Relaxed structures from a DFT study of these cases:
- the reaction O-H* + MoO2Cl2 → O-MoO2Cl* + HCl at a full inhibitor layer of acetylacetone (enol) (bound by Hacac + OH* → C5H7O2* + H2O; 3.0 per nm²), less one molecule per cell, on hydroxylated monoclinic ZrO2(-111), with 4.5 bridging OH per nm²
- MoO2Cl2 adsorbed on a full inhibitor layer of acetylacetone (enol) (bound by Hacac + OH* → C5H7O2* + H2O; 3.0 per nm²), less one molecule per cell, on hydroxylated monoclinic ZrO2(-111), with 4.5 bridging OH per nm²
- the reaction [C5H7O2]* + MoO2Cl2 → Cl* + [C5H7O2]MoO2Cl* at a full inhibitor layer of acetylacetone (enol) (bound by Hacac + OH* → C5H7O2* + H2O; 3.0 per nm²), less one molecule per cell, on hydroxylated monoclinic ZrO2(-111), with 4.5 bridging OH per nm²
- the reaction O-H* + MoO2Cl2 → O-MoO2Cl* + HCl at a full inhibitor layer of acetylacetone (enol) (bound by Hacac + OH* → C5H7O2* + H2O; 3.0 per nm²) on hydroxylated monoclinic ZrO2(-111), with 4.5 bridging OH per nm²
- the reaction [C5H7O2]* + MoO2Cl2 → Cl* + [C5H7O2]MoO2Cl* at a full inhibitor layer of acetylacetone (enol) (bound by Hacac + OH* → C5H7O2* + H2O; 3.0 per nm²) on hydroxylated monoclinic ZrO2(-111), with 4.5 bridging OH per nm²
- MoO2Cl2 adsorbed on a full inhibitor layer of acetylacetone (enol) (bound by Hacac + OH* → C5H7O2* + H2O; 3.0 per nm²) on hydroxylated monoclinic ZrO2(-111), with 4.5 bridging OH per nm²

They can include metastable forms and reference structures, such as a clean host or a free molecule. Learned potentials proposed many of the starting structures, and made any amorphous part.

A slab (C20Cl2H36MoO84Zr36), relaxed in r2SCAN+rVV10 with the first 45 atoms held:
179
Lattice="11.9703 0 0 -4.9808 11.1149 0 0 0 30" pbc="T T F"
H 0.136 2.003 6.001
H 6.455 5.707 6.001
H 0.808 9.414 6
H 7.439 2.711 6.131
H 1.79 6.416 6.131
H -3.862 10.115 6.135
O -0.314 2.757 6.399
O 6.005 6.461 6.4
O 0.357 10.167 6.4
O 7.946 3.331 6.665
O 2.297 7.037 6.664
O -3.355 10.739 6.665
O 10.665 0.424 7.316
O 5.014 4.129 7.315
O -0.636 7.834 7.316
O 4.149 0.677 7.63
O 8.146 0.699 7.563
Zr 9.684 2.355 7.648
O -1.501 4.382 7.631
O 2.496 4.404 7.561
Zr 4.033 6.059 7.648
O -3.155 8.109 7.562
O 4.819 8.087 7.63
Zr -1.617 9.764 7.648
Zr 3.741 2.632 8.046
Zr -1.91 6.337 8.046
Zr 4.411 10.042 8.046
Zr 6.226 0.108 8.101
Zr 0.575 3.813 8.1
Zr 6.894 7.518 8.101
O 1.751 2.014 8.175
O 8.07 5.719 8.178
O 2.42 9.424 8.178
Zr 0.501 0.4 8.405
Zr 6.821 4.106 8.405
Zr 1.17 7.811 8.405
O 5.89 2.14 8.743
O 0.24 5.845 8.743
O 6.559 9.55 8.743
O -0.659 2.231 9.026
O 5.661 5.936 9.027
O 0.01 9.641 9.027
O 8.57 3.07 9.241
O 2.919 6.775 9.241
O -2.731 10.48 9.241
O 3.798 3.022 9.99
O -1.847 6.717 9.972
O 4.479 10.436 9.972
O 6.669 0.196 10.314
O 1.036 3.892 10.328
O 7.346 7.6 10.307
O 0.248 0.326 10.544
O 6.562 4.027 10.544
O 0.909 7.719 10.55
Zr -0.078 5.734 10.845
Zr 6.228 9.445 10.835
Zr 5.532 2.057 10.876
O 4.242 0.464 11.025
O -1.398 4.164 11.035
O 4.915 7.877 11.02
Zr -0.273 2.348 11.196
Zr 8.625 3.553 11.244
Zr 6.036 6.051 11.187
Zr 0.395 9.754 11.176
Zr 2.969 7.26 11.267
Zr -2.672 10.96 11.25
O 9.753 1.734 11.434
O 4.101 5.446 11.429
O -1.557 9.14 11.423
Zr 8.423 0.157 11.538
Zr -2.875 7.571 11.54
Zr 2.813 3.863 11.604
O 2.465 9.289 11.844
O 1.804 1.865 11.876
O 8.111 5.571 11.857
O 7.315 1.997 12.068
O 1.662 5.686 12.105
O -4.002 9.411 12.078
O -1.155 6.591 12.396
O 5.203 10.304 12.403
O 4.535 2.903 12.481
O 6.125 6.569 13.23
O 0.464 10.247 13.2
O -0.193 2.825 13.259
O 3.319 7.377 13.434
O -2.308 11.039 13.447
O 9.008 3.636 13.452
O 8.126 0.074 13.632
O -3.201 7.487 13.638
O 2.45 3.751 13.701
Zr 1.596 1.745 13.966
Zr 7.832 5.463 13.965
Zr 2.2 9.158 13.989
O 0.239 0.214 14.142
O 6.567 3.873 14.061
O 0.851 7.582 14.068
Zr 7.708 2.044 14.23
Zr 2.026 5.755 14.308
Zr -1.116 7.024 14.329
Zr -3.584 9.482 14.251
Zr 5.253 10.717 14.337
Zr 4.596 3.364 14.526
O 0.061 5.194 14.658
O 5.846 1.501 14.782
Zr -1.348 3.63 14.808
O 4.112 5.372 14.799
Zr 4.953 7.322 14.832
O 6.488 8.919 14.778
Zr -0.598 10.997 14.841
O 9.843 1.543 14.948
O -1.556 8.978 14.933
O 3.343 1.737 15.06
O -2.387 5.498 15.066
O 3.996 9.226 15.061
O 1.189 9.96 15.631
O 6.795 6.137 15.761
O 0.507 2.417 15.934
O 2.566 7.1 15.986
O 8.268 3.049 16.119
H 0.016 1.637 16.235
O -3.253 10.527 16.162
O 1.962 4.484 16.334
H 1.454 10.147 16.532
O 5.232 3.724 16.641
H 0.109 8.116 16.679
H 8.371 7.799 16.803
C 7.164 6.045 17.01
H 0.248 6.367 17.027
H 8.023 0.497 17.104
H 6.501 1.394 17.149
O -1.158 4.163 17.095
C 2.079 7.467 17.11
O 4.996 7.577 17.06
O -0.645 10.994 17.057
C 8.304 2.564 17.304
H -2.737 6.349 17.271
C 0.597 7.364 17.313
H 6.71 9.121 17.308
C 8.31 6.911 17.429
C -3.504 10.338 17.398
H 6.398 10.842 17.366
Mo 1.526 3.316 17.53
C 7.499 1.335 17.587
O 2.871 2.354 17.688
C 5.68 4.129 17.734
C 7.043 10.053 17.766
C 6.6 5.196 17.928
C 10.099 4.056 18.149
C 4.303 7.83 18.082
C 2.9 7.93 18.127
C -1.165 10.662 18.158
C 9.04 3.156 18.315
H 0.32 7.556 18.349
C -2.518 10.364 18.38
H 8.254 7.201 18.479
H 7.443 1.121 18.653
H 4.943 2.4 18.744
H 6.901 10.023 18.843
Cl 0.119 1.921 18.88
H 6.968 5.299 18.941
C 5.26 3.408 18.989
H 0.7 10.126 19.049
H -0.906 5.743 19.059
H 2.447 8.152 19.085
H 8.779 2.91 19.337
C -1.51 4.887 19.347
H 6.092 7.845 19.275
C -0.231 10.616 19.341
H 4.402 3.929 19.426
Cl 1.788 4.737 19.35
C 5.021 7.962 19.403
H -2.825 10.183 19.401
H 5.003 0.52 19.644
H 6.06 3.401 19.73
H 9.556 5.221 19.858
H 4.807 8.931 19.86
H -0.927 4.286 20.048
H 4.652 7.194 20.088
H -0.668 10.102 20.196

A slab (C20Cl2H36MoO84Zr36), relaxed in r2SCAN+rVV10 with the first 45 atoms held:
179
Lattice="11.9703 0 0 -4.9808 11.1149 0 0 0 30" pbc="T T F"
H 0.136 2.003 6.001
H 6.455 5.707 6.001
H 0.808 9.414 6
H 7.439 2.711 6.131
H 1.79 6.416 6.131
H -3.862 10.115 6.135
O -0.314 2.757 6.399
O 6.005 6.461 6.4
O 0.357 10.167 6.4
O 7.946 3.331 6.665
O 2.297 7.037 6.664
O -3.355 10.739 6.665
O 10.665 0.424 7.316
O 5.014 4.129 7.315
O -0.636 7.834 7.316
O 4.149 0.677 7.63
O 8.146 0.699 7.563
Zr 9.684 2.355 7.648
O -1.501 4.382 7.631
O 2.496 4.404 7.561
Zr 4.033 6.059 7.648
O -3.155 8.109 7.562
O 4.819 8.087 7.63
Zr -1.617 9.764 7.648
Zr 3.741 2.632 8.046
Zr -1.91 6.337 8.046
Zr 4.411 10.042 8.046
Zr 6.226 0.108 8.101
Zr 0.575 3.813 8.1
Zr 6.894 7.518 8.101
O 1.751 2.014 8.175
O 8.07 5.719 8.178
O 2.42 9.424 8.178
Zr 0.501 0.4 8.405
Zr 6.821 4.106 8.405
Zr 1.17 7.811 8.405
O 5.89 2.14 8.743
O 0.24 5.845 8.743
O 6.559 9.55 8.743
O -0.659 2.231 9.026
O 5.661 5.936 9.027
O 0.01 9.641 9.027
O 8.57 3.07 9.241
O 2.919 6.775 9.241
O -2.731 10.48 9.241
O 3.805 3.031 9.985
O -1.849 6.715 9.976
O 4.475 10.426 9.976
O 6.672 0.196 10.314
O 1.037 3.896 10.32
O 7.346 7.597 10.31
O 0.244 0.314 10.547
O 6.565 4.028 10.544
O 0.91 7.724 10.543
Zr -0.084 5.733 10.84
Zr 6.226 9.445 10.842
Zr 5.539 2.052 10.871
O 4.241 0.465 11.02
O -1.401 4.169 11.027
O 4.917 7.871 11.028
Zr -0.267 2.34 11.181
Zr 6.043 6.042 11.181
Zr 0.389 9.756 11.177
Zr 8.631 3.55 11.255
Zr 2.972 7.266 11.256
Zr -2.675 10.966 11.262
O 9.748 1.727 11.423
O 4.103 5.449 11.446
O -1.56 9.141 11.423
Zr 8.423 0.16 11.545
Zr 2.805 3.852 11.595
Zr -2.872 7.566 11.55
O 1.81 1.868 11.863
O 8.118 5.566 11.871
O 2.453 9.286 11.852
O 7.31 1.999 12.077
O 1.664 5.701 12.086
O -4.002 9.396 12.086
O -1.121 6.614 12.409
O 5.184 10.283 12.423
O 4.532 2.9 12.466
O -0.21 2.808 13.193
O 6.147 6.567 13.228
O 0.447 10.245 13.209
O 8.999 3.64 13.466
O 3.317 7.396 13.462
O -2.311 11.037 13.452
O 8.105 0.075 13.638
O -3.199 7.467 13.648
O 2.452 3.759 13.698
Zr 1.551 1.752 14
Zr 7.866 5.448 13.992
Zr 2.188 9.203 13.998
O 0.217 0.176 14.101
O 6.562 3.885 14.101
Zr 7.704 2.062 14.25
O 0.897 7.594 14.184
Zr -3.583 9.471 14.249
Zr 2.05 5.777 14.255
Zr -1.096 7.011 14.35
Zr 5.238 10.731 14.358
Zr 4.574 3.343 14.494
O 0.105 5.188 14.651
O 5.812 1.501 14.761
Zr -1.266 3.603 14.812
O 4.089 5.377 14.799
Zr 5.007 7.317 14.781
O 6.493 8.91 14.827
O 9.771 1.548 14.931
O -1.56 8.964 14.926
Zr -0.63 11.005 14.854
O 3.315 1.75 15.094
O -2.352 5.493 15.088
O 3.976 9.209 15.084
O 0.489 2.524 15.675
O 1.136 9.957 15.66
O 6.77 6.108 15.809
O -3.144 10.56 16.115
O 8.162 3.005 16.227
O 2.16 6.381 16.315
H 0.919 2.982 16.402
O 5.042 3.708 16.635
H 1.327 10.022 16.597
H 11.444 0.731 16.805
H -0.169 7.977 16.773
O -1.218 3.974 17.012
O 4.617 7.438 16.951
O 4.333 0.024 17.113
H 7.842 0.406 17.098
C 7.028 5.988 17.088
H -2.898 6.474 17.108
H 6.485 10.081 17.079
H 6.391 1.393 17.197
H -0.24 6.223 17.167
C 1.703 7.116 17.242
C -3.594 11.056 17.195
H 8.008 7.869 17.277
C 8.26 2.444 17.362
C 0.215 7.182 17.432
C 6.894 11.039 17.414
C 7.386 1.259 17.621
C 8.157 6.83 17.589
C 5.194 4.36 17.684
C 3.951 7.952 17.889
C 6.295 5.225 17.965
C 3.644 0.397 18.105
C 10.329 3.588 18.138
C 2.556 7.856 18.064
C 2.241 0.464 18.168
C 9.175 2.827 18.352
H -0.064 7.465 18.448
H 11.606 0.103 18.455
H 3.499 3.373 18.556
H 7.325 1.007 18.679
C 4.128 4.243 18.741
H 3.508 5.145 18.672
H 8.27 6.777 18.671
H 4.594 9.822 18.677
H 2.124 8.397 18.898
H 5.77 8.514 18.876
C 4.71 8.759 18.911
H 6.485 5.408 19.017
H 1.797 0.818 19.089
H 5.056 1.617 19.147
H 0.224 3.503 19.173
C 4.421 0.753 19.348
H 9.021 2.43 19.345
C -0.77 3.938 19.318
H -0.638 5.021 19.352
H 0.105 11.038 19.599
H 4.547 4.21 19.749
H 4.314 8.599 19.914
H 3.777 0.976 20.197
H -1.184 3.594 20.264
O 2.253 10.147 20.867
Cl 10.085 0.467 21.3
O 7.098 1.68 21.345
Mo 7.9 0.272 21.781
Cl 2.588 10.975 23.968

A slab (C20H36O82Zr36), relaxed in r2SCAN+rVV10 with the first 45 atoms held:
174
Lattice="11.9703 0 0 -4.9808 11.1149 0 0 0 27.5" pbc="T T F"
H 0.136 2.003 6.001
H 6.455 5.707 6.001
H 0.808 9.414 6
H 7.439 2.711 6.131
H 1.79 6.416 6.131
H -3.862 10.115 6.135
O -0.314 2.757 6.399
O 6.005 6.461 6.4
O 0.357 10.167 6.4
O 7.946 3.331 6.665
O 2.297 7.037 6.664
O -3.355 10.739 6.665
O 10.665 0.424 7.316
O 5.014 4.129 7.315
O -0.636 7.834 7.316
O 4.149 0.677 7.63
O 8.146 0.699 7.563
Zr 9.684 2.355 7.648
O -1.501 4.382 7.631
O 2.496 4.404 7.561
Zr 4.033 6.059 7.648
O -3.155 8.109 7.562
O 4.819 8.087 7.63
Zr -1.617 9.764 7.647
Zr 3.741 2.632 8.046
Zr -1.91 6.337 8.046
Zr 4.411 10.042 8.046
Zr 6.226 0.108 8.101
Zr 0.575 3.813 8.1
Zr 6.894 7.518 8.101
O 1.751 2.014 8.175
O 8.07 5.719 8.178
O 2.42 9.424 8.178
Zr 0.501 0.4 8.405
Zr 6.821 4.106 8.405
Zr 1.17 7.811 8.405
O 5.89 2.14 8.743
O 0.24 5.845 8.743
O 6.559 9.55 8.743
O -0.659 2.231 9.026
O 5.661 5.936 9.027
O 0.01 9.641 9.027
O 8.57 3.07 9.241
O 2.919 6.775 9.241
O -2.731 10.48 9.241
O 3.804 3.029 9.986
O -1.85 6.713 9.976
O 4.473 10.425 9.977
O 6.672 0.195 10.315
O 1.037 3.896 10.32
O 7.345 7.596 10.31
O 0.244 0.314 10.546
O 6.564 4.028 10.544
O 0.91 7.724 10.543
Zr -0.085 5.733 10.84
Zr 6.225 9.445 10.842
Zr 5.54 2.052 10.872
O 4.242 0.465 11.023
O -1.401 4.169 11.032
O 4.918 7.871 11.03
Zr -0.266 2.339 11.179
Zr 6.043 6.041 11.181
Zr 0.389 9.755 11.179
Zr 8.629 3.546 11.256
Zr 2.972 7.265 11.256
Zr -2.674 10.965 11.261
O 9.748 1.726 11.422
O 4.103 5.449 11.444
O -1.562 9.14 11.42
Zr 8.422 0.161 11.548
Zr -2.872 7.566 11.55
Zr 2.805 3.852 11.595
O 1.812 1.866 11.862
O 8.117 5.564 11.871
O 2.454 9.284 11.854
O 7.309 1.998 12.078
O 1.664 5.701 12.086
O -4.003 9.396 12.086
O -1.12 6.618 12.408
O 5.185 10.285 12.424
O 4.535 2.904 12.467
O -0.208 2.8 13.19
O 6.144 6.561 13.228
O 0.445 10.236 13.209
O 8.995 3.636 13.47
O 3.315 7.394 13.466
O -2.312 11.035 13.453
O 8.104 0.075 13.641
O -3.201 7.466 13.645
O 2.451 3.758 13.696
Zr 1.551 1.749 13.998
Zr 7.864 5.447 13.992
Zr 2.187 9.2 13.999
O 0.218 0.173 14.11
O 6.565 3.881 14.12
O 0.899 7.588 14.197
Zr -3.583 9.468 14.248
Zr 7.702 2.06 14.265
Zr 2.05 5.773 14.256
Zr -1.097 7.009 14.349
Zr 5.238 10.731 14.36
Zr 4.572 3.34 14.496
O 0.101 5.183 14.639
O 5.805 1.493 14.752
Zr -1.261 3.603 14.805
O 4.086 5.375 14.804
Zr 5.008 7.316 14.784
O 6.492 8.908 14.829
O 9.775 1.55 14.93
O -1.564 8.96 14.927
Zr -0.633 11.005 14.857
O 3.311 1.752 15.095
O -2.356 5.491 15.085
O 3.974 9.21 15.087
O 0.492 2.528 15.675
O 1.128 9.949 15.658
O 6.769 6.115 15.806
O -3.132 10.562 16.117
O 8.119 2.93 16.27
O 2.131 6.34 16.332
H 0.937 2.983 16.394
O 5.042 3.706 16.641
H 1.318 10.002 16.596
H 11.443 0.715 16.811
H -0.191 7.961 16.785
O 4.584 7.418 16.946
O -1.267 3.96 16.997
O 4.339 0.038 17.109
H 7.927 0.284 17.05
C 7.032 5.994 17.085
H -2.892 6.47 17.119
H 6.509 10.067 17.092
H 6.45 1.221 17.226
H -0.274 6.205 17.166
C -3.584 11.064 17.193
C 1.675 7.084 17.251
H 8.02 7.873 17.252
C 8.287 2.324 17.374
C 0.187 7.158 17.438
C 6.907 11.031 17.421
C 7.46 1.101 17.618
C 8.159 6.84 17.584
C 5.196 4.369 17.683
C 3.923 7.931 17.889
C 6.304 5.228 17.963
C 3.65 0.435 18.092
C 10.348 3.503 18.12
C 2.53 7.828 18.069
C 2.249 0.496 18.156
C 9.23 2.692 18.343
H 11.624 0.1 18.462
H -0.093 7.435 18.456
H 3.503 3.394 18.572
H 3.487 5.167 18.609
H 4.655 9.794 18.604
H 7.444 0.809 18.668
C 4.119 4.279 18.731
H 8.26 6.805 18.668
H 2.096 8.366 18.903
H 5.732 8.43 18.92
C 4.689 8.742 18.903
H 6.497 5.409 19.013
H 1.802 0.862 19.071
H 5.117 1.628 19.088
H 0.297 3.479 19.053
C 4.429 0.816 19.326
H 9.143 2.227 19.317
C -0.713 3.834 19.276
H -0.65 4.92 19.375
H 0.058 11.077 19.634
H 4.52 4.298 19.745
H 4.251 8.664 19.898
H 3.787 1.117 20.152
H -1.052 3.407 20.218

A slab (C20H36O82Zr36), relaxed in r2SCAN+rVV10 with the first 45 atoms held:
174
Lattice="11.9703 0 0 -4.9808 11.1149 0 0 0 27.5" pbc="T T F"
H 0.136 2.003 6.001
H 6.455 5.707 6.001
H 0.808 9.414 6
H 7.439 2.711 6.131
H 1.79 6.416 6.131
H -3.862 10.115 6.135
O -0.314 2.757 6.399
O 6.005 6.461 6.4
O 0.357 10.167 6.4
O 7.946 3.331 6.665
O 2.297 7.037 6.664
O -3.355 10.739 6.665
O 10.665 0.424 7.316
O 5.014 4.129 7.315
O -0.636 7.834 7.316
O 4.149 0.677 7.63
O 8.146 0.699 7.563
Zr 9.684 2.355 7.648
O -1.501 4.382 7.631
O 2.496 4.404 7.561
Zr 4.033 6.059 7.648
O -3.155 8.109 7.562
O 4.819 8.087 7.63
Zr -1.617 9.764 7.647
Zr 3.741 2.632 8.046
Zr -1.91 6.337 8.046
Zr 4.411 10.042 8.046
Zr 6.226 0.108 8.101
Zr 0.575 3.813 8.1
Zr 6.894 7.518 8.101
O 1.751 2.014 8.175
O 8.07 5.719 8.178
O 2.42 9.424 8.178
Zr 0.501 0.4 8.405
Zr 6.821 4.106 8.405
Zr 1.17 7.811 8.405
O 5.89 2.14 8.743
O 0.24 5.845 8.743
O 6.559 9.55 8.743
O -0.659 2.231 9.026
O 5.661 5.936 9.027
O 0.01 9.641 9.027
O 8.57 3.07 9.241
O 2.919 6.775 9.241
O -2.731 10.48 9.241
O 3.805 3.029 9.986
O -1.85 6.713 9.977
O 4.473 10.424 9.977
O 6.672 0.195 10.316
O 1.037 3.896 10.32
O 7.346 7.597 10.31
O 0.244 0.314 10.546
O 6.564 4.027 10.543
O 0.91 7.724 10.543
Zr -0.084 5.733 10.841
Zr 6.225 9.445 10.842
Zr 5.54 2.052 10.873
O 4.243 0.465 11.024
O -1.4 4.169 11.034
O 4.918 7.871 11.031
Zr -0.266 2.338 11.179
Zr 6.043 6.041 11.18
Zr 0.389 9.755 11.179
Zr 8.63 3.546 11.256
Zr 2.972 7.265 11.256
Zr -2.674 10.965 11.262
O 9.748 1.726 11.421
O 4.103 5.45 11.444
O -1.562 9.14 11.42
Zr 8.422 0.16 11.549
Zr -2.872 7.566 11.55
Zr 2.805 3.852 11.595
O 1.812 1.866 11.862
O 8.118 5.564 11.87
O 2.454 9.283 11.856
O 7.309 1.998 12.079
O 1.665 5.701 12.086
O -4.003 9.397 12.086
O -1.118 6.621 12.408
O 5.185 10.285 12.424
O 4.536 2.905 12.467
O -0.208 2.798 13.189
O 6.144 6.559 13.227
O 0.444 10.233 13.21
O 8.995 3.636 13.47
O 3.314 7.394 13.467
O -2.312 11.035 13.452
O 8.103 0.074 13.642
O -3.202 7.466 13.645
O 2.451 3.757 13.696
Zr 1.552 1.749 13.998
Zr 7.863 5.447 13.991
Zr 2.186 9.2 14.001
O 0.218 0.172 14.111
O 6.566 3.88 14.123
O 0.901 7.587 14.207
Zr -3.583 9.468 14.249
Zr 7.702 2.06 14.265
Zr 2.05 5.772 14.257
Zr -1.098 7.01 14.35
Zr 5.237 10.732 14.36
Zr 4.573 3.34 14.497
O 0.099 5.182 14.633
O 5.804 1.492 14.752
Zr -1.261 3.604 14.801
O 4.086 5.375 14.804
Zr 5.007 7.317 14.782
O 6.491 8.906 14.827
O 9.775 1.551 14.928
O -1.564 8.96 14.927
Zr -0.632 11.005 14.858
O 3.311 1.751 15.096
O -2.357 5.492 15.084
O 3.975 9.21 15.089
O 0.492 2.53 15.674
O 1.129 9.951 15.66
O 6.771 6.116 15.807
O -3.137 10.558 16.118
O 8.112 2.917 16.276
O 2.118 6.321 16.339
H 0.937 2.978 16.397
O 5.05 3.707 16.64
H 1.327 10.007 16.596
H 11.436 0.713 16.794
H -0.211 7.957 16.802
O 4.564 7.402 16.939
O -1.274 3.964 16.993
O 4.334 0.038 17.111
H 7.949 0.268 17.095
C 7.035 5.995 17.087
H -2.888 6.469 17.118
H 6.504 10.07 17.098
H 6.461 1.198 17.231
H -0.285 6.194 17.162
C 1.661 7.078 17.248
C -3.591 11.07 17.189
H 8.025 7.874 17.255
C 8.287 2.319 17.383
C 0.173 7.146 17.441
C 6.901 11.038 17.415
C 7.466 1.093 17.639
C 8.164 6.839 17.584
C 5.196 4.372 17.681
C 3.906 7.939 17.87
C 6.304 5.232 17.964
C 2.512 7.842 18.049
C 3.642 0.446 18.088
C 2.241 0.508 18.149
C 10.336 3.523 18.12
C 9.229 2.7 18.348
H 11.614 0.119 18.452
H -0.101 7.409 18.464
H 3.51 3.39 18.568
H 3.466 5.16 18.571
H 4.591 9.821 18.581
H 7.437 0.824 18.695
C 4.11 4.286 18.719
H 8.266 6.803 18.668
H 2.075 8.396 18.872
H 5.725 8.49 18.855
C 4.672 8.768 18.868
H 0.292 3.697 19.035
H 6.495 5.415 19.015
H 1.794 0.885 19.059
H 5.114 1.641 19.074
C 4.418 0.839 19.321
H 9.142 2.246 19.326
C -0.752 3.904 19.282
H -0.832 4.983 19.44
H 0.036 11.099 19.644
H 4.498 4.332 19.737
H 4.266 8.664 19.875
H 3.773 1.157 20.138
H -1.024 3.393 20.203

A slab (C20Cl2H36MoO84Zr36), relaxed in r2SCAN+rVV10 with the first 45 atoms held:
179
Lattice="11.9703 0 0 -4.9808 11.1149 0 0 0 30" pbc="T T F"
H 0.136 2.003 6.001
H 6.455 5.707 6.001
H 0.808 9.414 6
H 7.439 2.711 6.131
H 1.79 6.416 6.131
H -3.862 10.115 6.135
O -0.314 2.757 6.399
O 6.005 6.461 6.4
O 0.357 10.167 6.4
O 7.946 3.331 6.665
O 2.297 7.037 6.664
O -3.355 10.739 6.665
O 10.665 0.424 7.316
O 5.014 4.129 7.315
O -0.636 7.834 7.316
O 4.149 0.677 7.63
O 8.146 0.699 7.563
Zr 9.684 2.355 7.648
O -1.501 4.382 7.631
O 2.496 4.404 7.561
Zr 4.033 6.059 7.648
O -3.155 8.109 7.562
O 4.819 8.087 7.63
Zr -1.617 9.764 7.648
Zr 3.741 2.632 8.046
Zr -1.91 6.337 8.046
Zr 4.411 10.042 8.046
Zr 6.226 0.108 8.101
Zr 0.575 3.813 8.1
Zr 6.894 7.518 8.101
O 1.751 2.014 8.175
O 8.07 5.719 8.178
O 2.42 9.424 8.178
Zr 0.501 0.4 8.405
Zr 6.821 4.106 8.405
Zr 1.17 7.811 8.405
O 5.89 2.14 8.743
O 0.24 5.845 8.743
O 6.559 9.55 8.743
O -0.659 2.231 9.026
O 5.661 5.936 9.027
O 0.01 9.641 9.027
O 8.57 3.07 9.241
O 2.919 6.775 9.241
O -2.731 10.48 9.241
O 3.796 3.03 9.987
O -1.84 6.722 9.982
O 4.485 10.444 9.967
O 6.665 0.202 10.309
O 1.039 3.899 10.323
O 7.353 7.598 10.312
O 0.249 0.322 10.544
O 6.564 4.035 10.542
O 0.906 7.716 10.552
Zr 6.229 9.441 10.837
Zr 5.526 2.061 10.871
Zr -0.077 5.734 10.852
O 4.235 0.467 11.015
O -1.404 4.167 10.998
O 4.915 7.875 11.007
Zr -0.271 2.346 11.169
Zr 8.626 3.563 11.242
Zr 6.04 6.055 11.193
Zr 0.39 9.755 11.176
Zr 2.969 7.263 11.267
Zr -2.674 10.967 11.258
O 9.758 1.738 11.446
O 4.103 5.452 11.44
O -1.557 9.135 11.436
Zr 8.42 0.163 11.527
Zr 2.807 3.866 11.607
Zr -2.865 7.556 11.556
O 2.46 9.297 11.83
O 1.794 1.877 11.883
O 8.117 5.574 11.867
O 7.31 2.005 12.059
O 1.659 5.688 12.122
O -3.995 9.397 12.081
O -1.142 6.548 12.442
O 5.179 10.28 12.399
O 4.526 2.906 12.47
O -0.197 2.925 13.201
O 6.164 6.615 13.23
O 0.455 10.252 13.191
O 8.995 3.645 13.442
O 3.324 7.408 13.426
O -2.297 11.052 13.441
O 8.117 0.092 13.614
O 2.456 3.768 13.705
O -3.18 7.476 13.666
O 0.212 0.233 14.001
Zr 1.577 1.757 13.996
O 6.565 3.897 14.05
Zr 7.854 5.468 13.988
Zr 2.204 9.182 13.97
O 0.863 7.584 14.074
Zr 7.683 2.065 14.206
Zr -3.577 9.489 14.225
Zr 2.069 5.777 14.325
Zr 5.254 10.754 14.321
Zr -1.089 7.019 14.378
Zr 4.573 3.381 14.511
O 5.812 1.528 14.737
O 4.157 5.423 14.73
Zr -1.314 3.569 14.757
Zr 4.98 7.356 14.815
O 6.516 8.971 14.807
Zr -0.621 11.013 14.838
O 9.789 1.586 14.91
O 0.139 5.221 14.93
O -1.548 8.974 14.937
O 4.01 9.251 15.033
O 3.328 1.757 15.085
O -2.345 5.445 15.097
O 1.221 10.048 15.591
O 0.482 2.568 15.727
O 6.815 6.124 15.792
O 2.587 7.125 16.006
O -3.18 10.69 16.037
O 8.215 3.02 16.203
O 2.369 4.432 16.34
H 1.43 10.151 16.52
O 5.2 3.751 16.579
H 0.196 8.403 16.624
H 11.574 0.547 17.04
H 6.204 1.56 16.963
H 0.199 6.661 16.98
O 5.04 7.671 17.02
C 7.113 6.037 17.063
H -2.836 6.615 17.108
C 2.108 7.609 17.09
H 6.436 9.898 17.124
O -0.636 10.961 17.064
Mo 1.161 3.528 17.159
H 7.996 7.963 17.154
C 8.114 2.498 17.348
C 0.618 7.626 17.269
C -3.537 10.649 17.264
H 7.556 0.486 17.351
O -1.014 3.568 17.395
C 8.187 6.958 17.536
C 6.963 10.761 17.546
C 7.078 1.445 17.595
C 5.501 4.203 17.703
C 6.492 5.191 17.955
C 4.355 8.039 18.015
O 1.95 2.33 18.078
C 2.95 8.127 18.069
C -1.235 10.693 18.145
H 0.333 7.825 18.3
C -2.62 10.525 18.3
C 8.99 2.717 18.428
C 10.316 3.102 18.433
H 6.797 1.399 18.646
H 8.277 6.982 18.62
H 6.749 10.835 18.611
H 4.395 2.651 18.653
C 4.77 3.645 18.889
Cl 1.057 5.088 18.947
H 6.764 5.323 18.994
H 2.507 8.46 18.998
H 3.9 4.283 19.088
H 6.176 8.472 19.062
H 0.598 10.209 19.131
C 5.118 8.35 19.278
H -2.999 10.438 19.309
H 8.649 2.294 19.362
C -0.376 10.629 19.381
H 0.033 2.37 19.556
H 2.299 2.102 19.749
C -0.927 2.857 19.723
H 4.762 0.529 19.758
H 5.381 3.632 19.791
H 4.73 9.244 19.769
H 5.002 7.519 19.979
H -0.712 3.796 20.23
H -0.845 10.055 20.178
H 10.447 2.227 20.379
Cl 2.457 1.956 21.046
